Relaxed structures: AlSb/CdSe on AlSb(110)

Each layer is strained to the substrate's lattice, and an alloy is one quasirandom cell.

Bulk CdSe, strained in its (110) plane (CdSe), relaxed in r2SCAN+rVV10:
{"group": "Imm2", "cell": {"a": 4.287, "b": 4.359, "c": 6.165}, "sites": [["Cd", "2b", 0, 0.5, 0.2518], ["Se", "2a", 0, 0, 0.4982]]}

A superlattice of the two layers (8 Al, 8 Cd, 8 Sb and 8 Se atoms), relaxed in r2SCAN:
32
Lattice="4.3593 0 0 0 6.165 0 0 0 34.5845" pbc="T T T"
Al 0 0.151 1.072
Sb 2.18 4.805 1.139
Sb 0 1.74 3.23
Al 2.18 3.284 3.308
Al 0 0.198 5.42
Sb 2.18 4.823 5.48
Sb 0 1.739 7.605
Al 2.18 3.279 7.654
Al 0 0.197 9.783
Sb 2.18 4.821 9.832
Sb 0 1.74 11.957
Al 2.18 3.28 12.018
Al 0 0.201 14.129
Sb 2.18 4.823 14.207
Sb 0 1.722 16.298
Al 2.18 3.233 16.366
Cd 0 6.09 18.388
Se 2.18 4.475 18.461
Cd 2.18 2.843 20.609
Se 0 1.33 20.662
Se 2.18 4.417 22.753
Cd 0 5.942 22.813
Cd 2.18 2.867 24.912
Se 0 1.34 24.955
Se 2.18 4.422 27.067
Cd 0 5.95 27.11
Cd 2.18 2.86 29.209
Se 0 1.334 29.269
Se 2.18 4.412 31.36
Cd 0 5.925 31.413
Se 0 1.392 33.56
Cd 2.18 3.007 33.634
